Relaxed structures: GaAs0.1875P0.8125/Al0.375Ga0.625As0.125P0.875 on GaAs(001)

Each layer is strained to the substrate's lattice, and an alloy is one quasirandom cell.

A superlattice of the two layers (Al9As9Ga39P39), relaxed in r2SCAN:
96
Lattice="7.9917 0 0 0 7.9917 0 0 0 31.8547" pbc="T T T"
Ga 4.028 7.98 0.634
Ga 7.956 0 0.652
Ga 0.009 3.996 0.681
Ga 3.986 4.005 0.663
P 2.007 4.004 2.002
P 5.984 4.003 1.966
As 2.005 7.984 2.007
P 5.983 7.983 1.985
Ga 2.046 2.044 3.335
Ga 5.948 2.009 3.273
Ga 5.989 5.979 3.309
Ga 2.001 5.949 3.37
P 4.015 2.014 4.658
As 7.975 2.012 4.652
P 4.013 5.978 4.656
P 7.974 5.977 4.652
Ga 4.042 7.989 5.948
Ga 4.007 4 5.995
Ga 7.98 4.039 6.025
Ga 7.944 7.945 5.979
P 2.003 4.004 7.319
P 5.988 4.003 7.319
As 2.003 7.985 7.318
P 5.987 7.984 7.319
Ga 5.995 2.008 8.621
Ga 5.987 5.984 8.632
Ga 1.997 2.043 8.67
Ga 2.004 5.95 8.68
P 4.014 2.014 9.957
P 7.973 2.013 9.96
P 4.014 5.98 9.958
P 7.973 5.98 9.962
Ga 4.045 7.987 11.238
Ga 7.943 0.002 11.251
Ga 4.014 4.003 11.285
Ga 7.974 3.996 11.296
P 2.006 4.003 12.58
P 5.986 4.001 12.624
As 2.006 7.987 12.584
P 5.985 7.986 12.61
Ga 2.043 2.047 13.913
Ga 5.948 2 13.919
Ga 2.002 5.948 13.945
Ga 5.99 5.992 13.951
As 0.01 2.004 15.276
P 3.984 2.006 15.273
P 0.012 5.987 15.268
P 3.984 5.986 15.27
Al 0.042 4.04 16.622
Ga 3.958 4 16.592
Al 0.052 7.948 16.613
Al 3.945 7.988 16.579
As 5.986 7.983 17.941
P 2.008 4.004 17.957
As 5.988 4.004 17.963
P 2.008 7.983 17.957
Ga 2.001 2 19.278
Ga 5.993 1.995 19.343
Ga 2.01 5.991 19.293
Ga 5.984 5.997 19.359
P 0.014 1.997 20.625
P 3.985 1.997 20.625
P 0.014 5.994 20.626
P 3.984 5.995 20.641
Ga 3.989 0.001 21.94
Ga 0.006 3.998 21.933
Ga 3.99 3.996 21.939
Al 0.006 7.989 21.936
P 1.998 0.001 23.245
P 5.994 0.001 23.248
P 1.997 3.995 23.247
P 5.995 3.994 23.25
Al 2 1.998 24.547
Ga 2 5.993 24.543
Al 5.992 1.998 24.569
Ga 5.992 5.992 24.565
P 0.015 1.996 25.864
P 3.981 1.999 25.866
P 0.016 5.996 25.872
P 3.98 5.994 25.872
Al 0.048 0.001 27.178
Al 3.948 0.002 27.182
Al 0.052 3.994 27.167
Ga 3.945 3.997 27.18
P 1.996 0 28.538
As 5.996 0 28.529
P 1.995 3.995 28.54
As 5.999 3.995 28.515
Ga 1.998 1.997 29.869
Ga 5.992 2.007 29.922
Ga 1.995 5.994 29.863
Ga 5.996 5.984 29.918
P 0.007 2.005 31.21
P 3.987 2.003 31.206
P 0.008 5.987 31.208
P 3.987 5.986 31.188
